Relaxed structures from a DFT study of the gas-phase abstraction InF3 + CH3 → InF2 + CH3F

They can include metastable forms and fragments. Learned potentials proposed many of the starting structures.

A free molecule (2 F and 1 In atoms, doublet), relaxed in ωB97X-D3(BJ):
3
pbc="F F F"
In 0.385 -0.555 -0.138
F 0.984 0.837 1.101
F -1.369 -0.282 -0.963

The products' complex (1 C, 3 F, 3 H and 1 In atoms, doublet), relaxed in ωB97X-D3(BJ):
8
pbc="F F F"
In 0.707 1.484 -1.35
F 1.035 0.089 0.575
F 0.325 -0.194 -2.312
F -0.914 2.124 -0.428
C -0.097 -0.737 0.836
H -0.249 -1.365 -0.052
H 0.144 -1.332 1.725
H -0.952 -0.07 1.005

The reactants' complex (1 C, 3 F, 3 H and 1 In atoms, doublet), relaxed in ωB97X-D3(BJ):
8
pbc="F F F"
In 0.207 -1.194 0.062
F -1.615 -1.686 0.5
F 1.519 -1.085 1.484
F 0.822 -1.38 -1.766
C -0.22 1.26 -0.066
H 0.48 1.524 0.733
H 0.096 1.368 -1.109
H -1.289 1.194 0.162
